Relaxed structures from a DFT study of SiHMe3 adsorbed on bare W(110)

They can include metastable forms and reference structures, such as a clean host or a free molecule. Learned potentials proposed many of the starting structures, and made any amorphous part.

A slab (C3H10SiW64), relaxed in r2SCAN+rVV10 with the first 32 atoms held:
78
Lattice="10.9511 0 0 -3.6504 10.3248 0 0 0 28" pbc="T T F"
W 0.913 1.291 5
W 3.65 1.291 5
W 6.388 1.291 5
W 9.126 1.291 5
W 0 3.872 5
W 2.738 3.872 5
W 5.476 3.872 5
W 8.213 3.872 5
W -0.913 6.453 5
W 1.825 6.453 5
W 4.563 6.453 5
W 7.301 6.453 5
W -1.825 9.034 5
W 0.913 9.034 5
W 3.65 9.034 5
W 6.388 9.034 5
W 0 0 7.235
W 2.738 0 7.235
W 5.476 0 7.235
W 8.213 0 7.235
W -0.913 2.581 7.235
W 1.825 2.581 7.235
W 4.563 2.581 7.235
W 7.301 2.581 7.235
W -1.825 5.162 7.235
W 0.913 5.162 7.235
W 3.65 5.162 7.235
W 6.388 5.162 7.235
W -2.738 7.744 7.235
W 0 7.744 7.235
W 2.738 7.744 7.235
W 5.476 7.744 7.235
W 0.907 1.291 9.477
W 3.65 1.292 9.477
W 6.381 1.298 9.482
W 9.126 1.291 9.471
W -0.002 3.872 9.467
W 2.744 3.861 9.48
W 5.47 3.876 9.491
W 8.204 3.876 9.482
W -0.911 6.453 9.476
W 1.829 6.451 9.477
W 4.575 6.451 9.48
W 7.299 6.453 9.477
W -1.827 9.035 9.481
W 0.913 9.033 9.476
W 3.649 9.036 9.467
W 6.386 9.039 9.477
W 2.728 -0.001 11.634
W 10.941 0.007 11.642
W -0.909 2.596 11.636
W 1.816 2.579 11.627
W 7.326 2.563 11.611
W -1.801 5.175 11.618
W -2.741 7.753 11.634
W -0.025 7.761 11.64
W 5.474 7.753 11.627
W 1.822 10.298 11.618
W 4.551 10.317 11.636
W 0.907 5.163 11.656
W 3.656 5.158 11.666
W 2.736 7.748 11.655
W 4.553 2.569 11.752
W 6.396 5.176 11.751
H 2.357 6.076 12.73
H 4.727 1.616 13.634
H 7.352 5.333 13.634
Si 4.816 4.338 13.868
C 4.774 2.484 14.354
C 6.552 4.994 14.354
H 5.676 2.26 14.928
H 7.064 4.216 14.924
H 3.886 2.331 14.97
H 6.399 5.88 14.974
H 2.676 4.771 15.083
H 3.701 6.214 15.084
C 3.703 5.127 15.179
H 4.079 4.859 16.172

A slab (C3H10SiW64), relaxed in r2SCAN+rVV10 with the first 32 atoms held:
78
Lattice="10.9511 0 0 -3.6504 10.3248 0 0 0 28" pbc="T T F"
W 0.913 1.291 5
W 3.65 1.291 5
W 6.388 1.291 5
W 9.126 1.291 5
W 0 3.872 5
W 2.738 3.872 5
W 5.476 3.872 5
W 8.213 3.872 5
W -0.913 6.453 5
W 1.825 6.453 5
W 4.563 6.453 5
W 7.301 6.453 5
W -1.825 9.034 5
W 0.913 9.034 5
W 3.65 9.034 5
W 6.388 9.034 5
W 0 0 7.235
W 2.738 0 7.235
W 5.476 0 7.235
W 8.213 0 7.235
W -0.913 2.581 7.235
W 1.825 2.581 7.235
W 4.563 2.581 7.235
W 7.301 2.581 7.235
W -1.825 5.162 7.235
W 0.913 5.162 7.235
W 3.65 5.162 7.235
W 6.388 5.162 7.235
W -2.738 7.744 7.235
W 0 7.744 7.235
W 2.738 7.744 7.235
W 5.476 7.744 7.235
W 0.912 1.29 9.483
W 3.649 1.29 9.473
W 6.388 1.29 9.468
W 9.128 1.292 9.476
W -0.004 3.872 9.479
W 2.737 3.872 9.477
W 5.468 3.877 9.479
W 8.215 3.871 9.469
W 1.833 6.444 9.483
W -0.91 6.451 9.469
W 4.558 6.458 9.493
W 7.294 6.455 9.481
W -1.822 9.034 9.476
W 0.915 9.033 9.472
W 3.661 9.033 9.484
W 6.389 9.033 9.481
W 5.466 0.003 11.64
W 8.226 0.015 11.645
W 1.819 2.576 11.633
W 4.567 2.555 11.612
W 7.29 2.583 11.634
W 10.033 2.575 11.639
W 6.417 5.142 11.612
W -1.82 5.164 11.641
W 0.903 5.169 11.629
W -2.712 7.744 11.619
W 0.004 7.747 11.635
W -3.649 10.323 11.637
W -0.907 10.323 11.642
W 3.644 5.151 11.75
W 2.738 7.732 11.684
W 5.515 7.737 11.745
H 3.091 9.454 12.722
H 3.827 4.17 13.622
H 6.419 7.91 13.662
Si 3.907 6.877 13.869
C 3.885 5.027 14.354
C 5.612 7.585 14.377
H 4.8 4.803 14.906
H 3.008 4.865 14.984
H 6.126 6.831 14.977
H 1.725 7.274 15.03
H 5.432 8.482 14.973
C 2.741 7.653 15.146
H 2.713 8.74 15.062
H 3.105 7.388 16.145

A slab (C3H10SiW64), relaxed in r2SCAN+rVV10 with the first 32 atoms held:
78
Lattice="10.9511 0 0 -3.6504 10.3248 0 0 0 28" pbc="T T F"
W 0.913 1.291 5
W 3.65 1.291 5
W 6.388 1.291 5
W 9.126 1.291 5
W 0 3.872 5
W 2.738 3.872 5
W 5.476 3.872 5
W 8.213 3.872 5
W -0.913 6.453 5
W 1.825 6.453 5
W 4.563 6.453 5
W 7.301 6.453 5
W -1.825 9.034 5
W 0.913 9.034 5
W 3.65 9.034 5
W 6.388 9.034 5
W 0 0 7.235
W 2.738 0 7.235
W 5.476 0 7.235
W 8.213 0 7.235
W -0.913 2.581 7.235
W 1.825 2.581 7.235
W 4.563 2.581 7.235
W 7.301 2.581 7.235
W -1.825 5.162 7.235
W 0.913 5.162 7.235
W 3.65 5.162 7.235
W 6.388 5.162 7.235
W -2.738 7.744 7.235
W 0 7.744 7.235
W 2.738 7.744 7.235
W 5.476 7.744 7.235
W 0.914 1.287 9.479
W 3.648 1.292 9.469
W 6.387 1.293 9.476
W 9.126 1.289 9.483
W 0.001 3.871 9.477
W 2.726 3.876 9.483
W 5.473 3.874 9.472
W 8.213 3.87 9.473
W -0.904 6.448 9.479
W 1.832 6.449 9.493
W 4.559 6.463 9.484
W 7.3 6.452 9.468
W -1.827 9.036 9.469
W 0.917 9.028 9.481
W 3.649 9.035 9.482
W 6.389 9.037 9.476
W 2.738 0.006 11.641
W 5.467 0.024 11.62
W 8.212 0 11.637
W 1.835 2.574 11.629
W 4.565 2.586 11.635
W 7.297 2.585 11.642
W 10.036 2.573 11.633
W 6.394 5.154 11.641
W 9.101 5.157 11.611
W -2.732 7.734 11.634
W -0.028 7.764 11.612
W 5.486 7.761 11.645
W 7.297 10.317 11.639
W 3.639 5.158 11.685
W 2.719 7.778 11.745
W 0.905 5.152 11.751
H 5.145 6.064 12.724
H -0.08 4.995 13.618
H 2.593 8.681 13.668
Si 2.447 5.971 13.872
C 0.707 5.336 14.352
C 2.55 7.812 14.383
H 0.187 6.122 14.902
H 3.55 4.04 15.024
H 0.845 4.455 14.982
H 3.456 7.939 14.979
H 1.668 8.05 14.983
C 3.567 5.123 15.146
H 4.601 5.46 15.06
H 3.201 5.371 16.148

A slab (C3H10SiW64), relaxed in r2SCAN+rVV10 with the first 32 atoms held:
78
Lattice="10.9511 0 0 -3.6504 10.3248 0 0 0 28" pbc="T T F"
W 0.913 1.291 5
W 3.65 1.291 5
W 6.388 1.291 5
W 9.126 1.291 5
W 0 3.872 5
W 2.738 3.872 5
W 5.476 3.872 5
W 8.213 3.872 5
W -0.913 6.453 5
W 1.825 6.453 5
W 4.563 6.453 5
W 7.301 6.453 5
W -1.825 9.034 5
W 0.913 9.034 5
W 3.65 9.034 5
W 6.388 9.034 5
W 0 0 7.235
W 2.738 0 7.235
W 5.476 0 7.235
W 8.213 0 7.235
W -0.913 2.581 7.235
W 1.825 2.581 7.235
W 4.563 2.581 7.235
W 7.301 2.581 7.235
W -1.825 5.162 7.235
W 0.913 5.162 7.235
W 3.65 5.162 7.235
W 6.388 5.162 7.235
W -2.738 7.744 7.235
W 0 7.744 7.235
W 2.738 7.744 7.235
W 5.476 7.744 7.235
W 0.909 1.29 9.479
W 3.649 1.291 9.477
W 6.38 1.296 9.479
W 9.128 1.289 9.469
W 0.002 3.87 9.469
W 2.746 3.862 9.483
W 5.47 3.877 9.493
W 8.206 3.874 9.481
W -0.91 6.453 9.475
W 1.828 6.451 9.472
W 4.574 6.452 9.484
W 7.302 6.452 9.481
W -1.826 9.034 9.483
W 0.912 9.033 9.473
W 3.65 9.033 9.468
W 6.39 9.036 9.476
W 8.203 0.001 11.634
W -0.907 2.583 11.641
W 1.815 2.588 11.629
W 7.33 2.561 11.612
W -1.799 5.162 11.619
W 0.917 5.165 11.635
W -2.737 7.742 11.637
W 0.005 7.741 11.642
W 2.728 7.746 11.641
W 5.488 7.758 11.645
W -0.919 10.319 11.633
W 1.83 10.299 11.611
W 7.295 10.318 11.639
W 3.65 5.15 11.685
W 6.427 5.155 11.745
W 4.557 2.57 11.75
H 4.003 6.872 12.723
H 4.739 1.587 13.62
H 7.325 5.331 13.667
Si 4.816 4.296 13.87
C 4.798 2.444 14.352
C 6.516 5.008 14.381
H 5.714 2.221 14.903
H 3.922 2.281 14.984
H 7.03 4.257 14.986
H 2.631 4.679 15.032
H 6.333 5.907 14.973
C 3.645 5.065 15.148
H 3.611 6.151 15.066
H 4.011 4.801 16.146

A slab (C3H10SiW64), relaxed in r2SCAN+rVV10 with the first 32 atoms held:
78
Lattice="10.9511 0 0 -3.6504 10.3248 0 0 0 28" pbc="T T F"
W 0.913 1.291 5
W 3.65 1.291 5
W 6.388 1.291 5
W 9.126 1.291 5
W 0 3.872 5
W 2.738 3.872 5
W 5.476 3.872 5
W 8.213 3.872 5
W -0.913 6.453 5
W 1.825 6.453 5
W 4.563 6.453 5
W 7.301 6.453 5
W -1.825 9.034 5
W 0.913 9.034 5
W 3.65 9.034 5
W 6.388 9.034 5
W 0 0 7.235
W 2.738 0 7.235
W 5.476 0 7.235
W 8.213 0 7.235
W -0.913 2.581 7.235
W 1.825 2.581 7.235
W 4.563 2.581 7.235
W 7.301 2.581 7.235
W -1.825 5.162 7.235
W 0.913 5.162 7.235
W 3.65 5.162 7.235
W 6.388 5.162 7.235
W -2.738 7.744 7.235
W 0 7.744 7.235
W 2.738 7.744 7.235
W 5.476 7.744 7.235
W 0.912 1.288 9.476
W 3.652 1.29 9.481
W 6.384 1.297 9.481
W 9.127 1.289 9.47
W 0 3.872 9.468
W 2.742 3.862 9.484
W 5.469 3.876 9.493
W 8.205 3.877 9.479
W 4.574 6.449 9.483
W -0.912 6.455 9.473
W 1.827 6.451 9.472
W 7.3 6.454 9.477
W -1.826 9.035 9.483
W 0.914 9.032 9.476
W 3.652 9.033 9.469
W 6.387 9.038 9.479
W 0.004 0.008 11.64
W 2.74 0 11.637
W 1.815 2.564 11.645
W 7.329 2.562 11.613
W 10.033 2.591 11.634
W -1.8 5.167 11.612
W 0.905 5.171 11.64
W 0.003 7.74 11.642
W 2.736 7.739 11.635
W -2.735 7.752 11.633
W 5.466 7.751 11.628
W 1.834 10.301 11.619
W 4.563 10.32 11.641
W 4.583 2.548 11.746
W 3.661 5.167 11.683
W 6.396 5.172 11.75
H 2.155 4.26 12.72
H 7.38 5.329 13.625
H 4.722 1.644 13.669
Si 4.851 4.356 13.87
C 4.756 2.515 14.382
C 6.584 5.003 14.356
H 7.095 4.222 14.924
H 5.638 2.285 14.985
H 3.849 2.384 14.977
H 6.441 5.893 14.972
H 3.739 6.284 15.02
H 2.695 4.857 15.062
C 3.727 5.2 15.142
H 4.1 4.954 16.142

A slab (C3H10SiW64), relaxed in r2SCAN+rVV10 with the first 32 atoms held:
78
Lattice="10.9511 0 0 -3.6504 10.3248 0 0 0 28" pbc="T T F"
W 0.913 1.291 5
W 3.65 1.291 5
W 6.388 1.291 5
W 9.126 1.291 5
W 0 3.872 5
W 2.738 3.872 5
W 5.476 3.872 5
W 8.213 3.872 5
W -0.913 6.453 5
W 1.825 6.453 5
W 4.563 6.453 5
W 7.301 6.453 5
W -1.825 9.034 5
W 0.913 9.034 5
W 3.65 9.034 5
W 6.388 9.034 5
W 0 0 7.235
W 2.738 0 7.235
W 5.476 0 7.235
W 8.213 0 7.235
W -0.913 2.581 7.235
W 1.825 2.581 7.235
W 4.563 2.581 7.235
W 7.301 2.581 7.235
W -1.825 5.162 7.235
W 0.913 5.162 7.235
W 3.65 5.162 7.235
W 6.388 5.162 7.235
W -2.738 7.744 7.235
W 0 7.744 7.235
W 2.738 7.744 7.235
W 5.476 7.744 7.235
W 0.914 1.29 9.473
W 3.649 1.291 9.479
W 6.389 1.293 9.481
W 9.123 1.292 9.478
W -0.002 3.874 9.478
W 2.738 3.871 9.474
W 5.478 3.87 9.478
W 8.213 3.872 9.482
W -0.914 6.451 9.481
W 1.826 6.452 9.479
W 4.562 6.454 9.474
W 7.303 6.451 9.478
W -1.826 9.035 9.479
W 0.913 9.034 9.482
W 3.651 9.033 9.479
W 6.388 9.034 9.474
W -0.001 0 11.643
W 2.736 0.001 11.642
W -0.898 2.571 11.617
W 1.825 2.582 11.643
W 4.55 2.578 11.632
W 0.927 5.166 11.63
W 3.652 5.161 11.643
W 6.375 5.171 11.621
W 0.004 7.75 11.64
W 2.74 7.742 11.642
W 5.477 7.742 11.643
W -2.739 7.757 11.632
W 1.821 10.319 11.641
W 4.564 10.31 11.63
W 7.296 2.578 11.675
W -1.825 5.168 11.677
H 7.855 2.202 13.901
H -1.282 4.754 13.893
H 6.5 3.278 14.438
H 8.2 5.675 14.422
C 7.32 2.639 14.776
C 9.078 5.12 14.764
H -0.414 2.224 15.073
H 6.892 1.786 15.307
H -1.213 5.814 15.289
Si 8.604 3.597 15.752
C -0.843 2.532 16.032
H 9.862 1.626 16.59
H -0.067 3.067 16.584
H 8.007 4.027 17.048

A slab (C3H10SiW64), relaxed in r2SCAN+rVV10 with the first 32 atoms held:
78
Lattice="10.9511 0 0 -3.6504 10.3248 0 0 0 28" pbc="T T F"
W 0.913 1.291 5
W 3.65 1.291 5
W 6.388 1.291 5
W 9.126 1.291 5
W 0 3.872 5
W 2.738 3.872 5
W 5.476 3.872 5
W 8.213 3.872 5
W -0.913 6.453 5
W 1.825 6.453 5
W 4.563 6.453 5
W 7.301 6.453 5
W -1.825 9.034 5
W 0.913 9.034 5
W 3.65 9.034 5
W 6.388 9.034 5
W 0 0 7.235
W 2.738 0 7.235
W 5.476 0 7.235
W 8.213 0 7.235
W -0.913 2.581 7.235
W 1.825 2.581 7.235
W 4.563 2.581 7.235
W 7.301 2.581 7.235
W -1.825 5.162 7.235
W 0.913 5.162 7.235
W 3.65 5.162 7.235
W 6.388 5.162 7.235
W -2.738 7.744 7.235
W 0 7.744 7.235
W 2.738 7.744 7.235
W 5.476 7.744 7.235
W 0.91 1.292 9.478
W 3.652 1.29 9.473
W 6.387 1.291 9.479
W 9.127 1.293 9.482
W -0.001 3.872 9.482
W 2.736 3.874 9.478
W 5.476 3.872 9.474
W 8.216 3.87 9.479
W -0.91 6.451 9.478
W 1.824 6.451 9.481
W 4.564 6.452 9.479
W 7.3 6.454 9.473
W -1.825 9.034 9.474
W 0.912 9.035 9.479
W 3.65 9.034 9.482
W 6.389 9.034 9.479
W 2.737 0 11.643
W 5.474 0.001 11.643
W 1.84 2.571 11.617
W 4.562 2.582 11.643
W 7.288 2.578 11.632
W 3.664 5.166 11.63
W 6.39 5.161 11.643
W 9.113 5.171 11.621
W -2.736 7.742 11.643
W 2.742 7.75 11.641
W 5.478 7.742 11.642
W -0.001 7.757 11.632
W 4.558 10.319 11.641
W 7.302 10.311 11.63
W 10.034 2.578 11.676
W 0.914 5.168 11.676
H -0.344 2.208 13.906
H 1.452 4.748 13.902
H 9.239 3.272 14.431
H -0.011 5.681 14.424
C -0.89 2.638 14.777
C 0.863 5.122 14.771
H 2.322 2.231 15.132
H 9.634 1.782 15.303
H 1.525 5.813 15.295
Si 0.375 3.607 15.766
C 1.877 2.548 16.081
H 1.623 1.647 16.644
H 2.642 3.091 16.64
H -0.243 4.047 17.047

A slab (C3H10SiW64), relaxed in r2SCAN+rVV10 with the first 32 atoms held:
78
Lattice="10.9511 0 0 -3.6504 10.3248 0 0 0 28" pbc="T T F"
W 0.913 1.291 5
W 3.65 1.291 5
W 6.388 1.291 5
W 9.126 1.291 5
W 0 3.872 5
W 2.738 3.872 5
W 5.476 3.872 5
W 8.213 3.872 5
W -0.913 6.453 5
W 1.825 6.453 5
W 4.563 6.453 5
W 7.301 6.453 5
W -1.825 9.034 5
W 0.913 9.034 5
W 3.65 9.034 5
W 6.388 9.034 5
W 0 0 7.235
W 2.738 0 7.235
W 5.476 0 7.235
W 8.213 0 7.235
W -0.913 2.581 7.235
W 1.825 2.581 7.235
W 4.563 2.581 7.235
W 7.301 2.581 7.235
W -1.825 5.162 7.235
W 0.913 5.162 7.235
W 3.65 5.162 7.235
W 6.388 5.162 7.235
W -2.738 7.744 7.235
W 0 7.744 7.235
W 2.738 7.744 7.235
W 5.476 7.744 7.235
W 0.913 1.29 9.474
W 3.649 1.291 9.479
W 6.39 1.292 9.481
W 9.123 1.292 9.479
W -0.003 3.874 9.479
W 2.737 3.872 9.474
W 5.478 3.87 9.478
W 8.214 3.871 9.482
W -0.914 6.451 9.481
W 1.826 6.452 9.479
W 4.562 6.454 9.473
W 7.303 6.452 9.478
W -1.826 9.035 9.479
W 0.913 9.034 9.482
W 3.651 9.034 9.479
W 6.388 9.034 9.474
W 2.736 0.002 11.642
W 10.95 0.001 11.643
W -0.9 2.572 11.621
W 1.823 2.582 11.643
W 4.549 2.578 11.629
W 0.925 5.166 11.632
W 3.651 5.161 11.643
W 6.373 5.173 11.616
W 0.005 7.75 11.64
W 2.74 7.742 11.642
W 5.477 7.743 11.643
W -2.739 7.758 11.629
W 1.821 10.319 11.641
W 4.564 10.312 11.632
W 7.3 2.575 11.676
W -1.82 5.165 11.677
H 6.75 2.985 13.893
H 8.556 5.546 13.889
H 8.219 2.071 14.433
H -1.04 4.468 14.426
C 7.34 2.627 14.769
C 9.093 5.111 14.764
H 5.875 5.522 15.05
H 6.68 1.937 15.297
H -1.426 5.966 15.29
Si 7.809 4.159 15.745
C 6.302 5.223 16.013
H 5.526 4.691 16.567
H 6.545 6.135 16.563
H 8.405 3.741 17.045

A slab (C3H10SiW64), relaxed in r2SCAN+rVV10 with the first 32 atoms held:
78
Lattice="10.9511 0 0 -3.6504 10.3248 0 0 0 28" pbc="T T F"
W 0.913 1.291 5
W 3.65 1.291 5
W 6.388 1.291 5
W 9.126 1.291 5
W 0 3.872 5
W 2.738 3.872 5
W 5.476 3.872 5
W 8.213 3.872 5
W -0.913 6.453 5
W 1.825 6.453 5
W 4.563 6.453 5
W 7.301 6.453 5
W -1.825 9.034 5
W 0.913 9.034 5
W 3.65 9.034 5
W 6.388 9.034 5
W 0 0 7.235
W 2.738 0 7.235
W 5.476 0 7.235
W 8.213 0 7.235
W -0.913 2.581 7.235
W 1.825 2.581 7.235
W 4.563 2.581 7.235
W 7.301 2.581 7.235
W -1.825 5.162 7.235
W 0.913 5.162 7.235
W 3.65 5.162 7.235
W 6.388 5.162 7.235
W -2.738 7.744 7.235
W 0 7.744 7.235
W 2.738 7.744 7.235
W 5.476 7.744 7.235
W 0.915 1.289 9.477
W 3.651 1.29 9.482
W 6.386 1.293 9.479
W 9.126 1.291 9.474
W -0.001 3.873 9.473
W 2.74 3.87 9.478
W 5.474 3.869 9.481
W 8.214 3.871 9.479
W -0.912 6.452 9.478
W 1.825 6.453 9.474
W 4.562 6.454 9.479
W 7.301 6.453 9.482
W -1.824 9.036 9.481
W 0.91 9.036 9.479
W 3.651 9.034 9.474
W 6.387 9.035 9.479
W 8.211 0.001 11.644
W -0.912 2.58 11.643
W 1.81 2.591 11.617
W 7.313 2.585 11.633
W -1.823 5.161 11.642
W 0.914 5.162 11.643
W 3.649 5.177 11.629
W 6.393 5.168 11.641
W 0.001 7.731 11.633
W 2.736 7.745 11.643
W 5.473 7.745 11.642
W 8.209 7.737 11.641
W 1.837 10.316 11.622
W 7.287 10.321 11.63
W 4.568 2.584 11.677
W -0.914 10.319 11.674
H 2.188 0.391 13.906
H 3.995 2.963 13.89
H 5.344 1.882 14.437
H 0.006 9.812 14.462
C 2.775 0.046 14.789
C 4.528 2.531 14.769
H 1.307 2.944 15.025
H 4.961 3.386 15.291
H -1.537 9.686 15.324
Si 3.236 1.589 15.751
C 1.727 2.657 15.995
H 0.946 2.133 16.549
H 1.965 3.576 16.535
H 3.822 1.188 17.06

A slab (C3H10SiW64), relaxed in rev-vdW-DF2 with the first 32 atoms held:
78
Lattice="10.9873 0 0 -3.6624 10.3589 0 0 0 28.0924" pbc="T T F"
W 0.916 1.295 5.016
W 3.662 1.295 5.016
W 6.409 1.295 5.016
W 9.156 1.295 5.016
W 0 3.885 5.016
W 2.747 3.885 5.016
W 5.494 3.885 5.016
W 8.24 3.885 5.016
W -0.916 6.474 5.016
W 1.831 6.474 5.016
W 4.578 6.474 5.016
W 7.325 6.474 5.016
W -1.831 9.064 5.016
W 0.916 9.064 5.016
W 3.662 9.064 5.016
W 6.409 9.064 5.016
W 0 0 7.259
W 2.747 0 7.259
W 5.494 0 7.259
W 8.24 0 7.259
W -0.916 2.59 7.259
W 1.831 2.59 7.259
W 4.578 2.59 7.259
W 7.325 2.59 7.259
W -1.831 5.179 7.259
W 0.916 5.179 7.259
W 3.662 5.179 7.259
W 6.409 5.179 7.259
W -2.747 7.77 7.259
W 0 7.77 7.259
W 2.747 7.77 7.259
W 5.494 7.77 7.259
W 0.917 1.294 9.502
W 3.662 1.295 9.506
W 6.411 1.297 9.508
W 9.155 1.295 9.504
W -0.001 3.885 9.504
W 2.747 3.884 9.503
W 5.494 3.884 9.505
W 8.24 3.885 9.509
W -0.918 6.472 9.508
W 1.832 6.474 9.505
W 4.577 6.475 9.502
W 7.326 6.474 9.505
W -1.831 9.064 9.506
W 0.916 9.064 9.508
W 3.663 9.064 9.506
W 6.41 9.064 9.503
W 0 0 11.674
W 2.746 0.001 11.675
W -0.908 2.583 11.658
W 1.831 2.59 11.674
W 4.57 2.588 11.668
W 7.322 2.587 11.689
W -1.83 5.183 11.691
W 0.924 5.181 11.666
W 3.663 5.179 11.674
W 6.402 5.184 11.661
W -2.748 7.777 11.668
W 0.003 7.773 11.674
W 2.748 7.768 11.675
W 5.494 7.768 11.674
W 1.828 10.355 11.674
W 4.579 10.351 11.667
H 7.709 2.303 14.116
H -1.429 4.869 14.089
H 6.452 3.3 14.932
H 8.215 5.755 14.899
H -0.415 2.204 14.996
C 7.323 2.65 15.104
C 9.112 5.144 15.076
H 6.984 1.745 15.63
H -1.123 5.766 15.584
C -0.736 2.448 16.023
Si 8.727 3.541 15.988
H 10.056 1.499 16.544
H 0.107 2.945 16.526
H 8.291 3.871 17.384

A slab (C3H10SiW64), relaxed in vdW-DF2 with the first 32 atoms held:
78
Lattice="11.2424 0 0 -3.7475 10.5994 0 0 0 28.7448" pbc="T T F"
W 0.937 1.325 5.133
W 3.747 1.325 5.133
W 6.558 1.325 5.133
W 9.369 1.325 5.133
W 0 3.975 5.133
W 2.811 3.975 5.133
W 5.622 3.975 5.133
W 8.431 3.975 5.133
W -0.937 6.625 5.133
W 1.873 6.625 5.133
W 4.684 6.625 5.133
W 7.495 6.625 5.133
W -1.874 9.274 5.133
W 0.937 9.274 5.133
W 3.747 9.274 5.133
W 6.558 9.274 5.133
W 0 0 7.428
W 2.811 0 7.428
W 5.622 0 7.428
W 8.431 0 7.428
W -0.937 2.65 7.428
W 1.873 2.65 7.428
W 4.684 2.65 7.428
W 7.495 2.65 7.428
W -1.874 5.299 7.428
W 0.937 5.299 7.428
W 3.747 5.299 7.428
W 6.558 5.299 7.428
W -2.811 7.95 7.428
W 0 7.95 7.428
W 2.811 7.95 7.428
W 5.622 7.95 7.428
W 0.938 1.324 9.728
W 3.748 1.325 9.73
W 6.559 1.325 9.73
W 9.369 1.325 9.729
W 0 3.974 9.729
W 2.811 3.974 9.73
W 5.621 3.975 9.729
W 8.432 3.975 9.73
W -0.937 6.624 9.73
W 1.874 6.624 9.73
W 4.684 6.625 9.729
W 7.494 6.625 9.729
W -1.873 9.274 9.73
W 0.937 9.274 9.731
W 3.748 9.275 9.73
W 6.558 9.274 9.73
W 2.811 0 11.95
W -0.935 2.648 11.946
W 1.875 2.65 11.948
W 4.683 2.65 11.948
W 7.494 2.649 11.949
W -1.873 5.301 11.949
W 0.939 5.3 11.948
W 6.556 5.301 11.945
W -2.811 7.951 11.948
W -3.747 10.598 11.948
W 4.684 10.597 11.948
W 5.621 -0.001 11.95
W 3.748 5.3 11.95
W 2.811 7.949 11.951
W 5.621 7.949 11.95
W 0.001 7.95 11.95
H -0.643 2.433 15.044
H 7.445 2.722 15.002
H 9.275 5.31 15.001
C -0.688 2.465 16.139
C 7.461 2.75 16.099
C 9.255 5.287 16.097
H 6.593 3.332 16.422
H 8.417 5.911 16.421
H 10.483 1.432 16.493
H 7.33 1.724 16.454
H 0.262 2.876 16.493
H -1.063 5.752 16.451
Si 9.083 3.506 16.722
H 9.065 3.519 18.21

A slab (C3H10SiW64), relaxed in rev-vdW-DF2 with the first 32 atoms held:
78
Lattice="10.9873 0 0 -3.6624 10.3589 0 0 0 28.0924" pbc="T T F"
W 0.916 1.295 5.016
W 3.662 1.295 5.016
W 6.409 1.295 5.016
W 9.156 1.295 5.016
W 0 3.885 5.016
W 2.747 3.885 5.016
W 5.494 3.885 5.016
W 8.24 3.885 5.016
W -0.916 6.474 5.016
W 1.831 6.474 5.016
W 4.578 6.474 5.016
W 7.325 6.474 5.016
W -1.831 9.064 5.016
W 0.916 9.064 5.016
W 3.662 9.064 5.016
W 6.409 9.064 5.016
W 0 0 7.259
W 2.747 0 7.259
W 5.494 0 7.259
W 8.24 0 7.259
W -0.916 2.59 7.259
W 1.831 2.59 7.259
W 4.578 2.59 7.259
W 7.325 2.59 7.259
W -1.831 5.179 7.259
W 0.916 5.179 7.259
W 3.662 5.179 7.259
W 6.409 5.179 7.259
W -2.747 7.77 7.259
W 0 7.77 7.259
W 2.747 7.77 7.259
W 5.494 7.77 7.259
W 0.911 1.295 9.504
W 3.663 1.297 9.506
W 6.401 1.301 9.508
W 9.156 1.295 9.5
W -0.003 3.885 9.494
W 2.752 3.874 9.506
W 5.488 3.889 9.519
W 8.232 3.89 9.508
W -0.914 6.475 9.503
W 1.835 6.472 9.503
W 4.59 6.473 9.506
W 7.323 6.473 9.506
W -1.833 9.065 9.509
W 0.915 9.063 9.503
W 3.661 9.067 9.494
W 6.407 9.069 9.504
W 7.348 2.573 11.643
W 10.977 0.008 11.677
W -0.913 2.603 11.668
W 1.821 2.585 11.66
W -1.808 5.194 11.651
W 0.909 5.178 11.685
W 3.668 5.175 11.696
W -2.748 7.781 11.669
W -0.024 7.786 11.673
W 2.746 7.775 11.685
W 5.494 7.78 11.659
W 1.825 10.332 11.651
W -0.927 10.356 11.669
W 4.566 10.351 11.668
W 4.567 2.579 11.777
W 6.416 5.193 11.777
H 2.372 6.092 12.771
H 4.75 1.635 13.678
H 7.367 5.336 13.681
Si 4.809 4.368 13.916
C 4.774 2.505 14.407
C 6.552 5.026 14.408
H 3.873 2.341 15.016
H 5.678 2.29 14.997
H 7.054 4.248 15.004
H 6.404 5.933 15.013
H 2.658 4.792 15.141
H 3.686 6.25 15.143
C 3.691 5.155 15.239
H 4.072 4.885 16.238
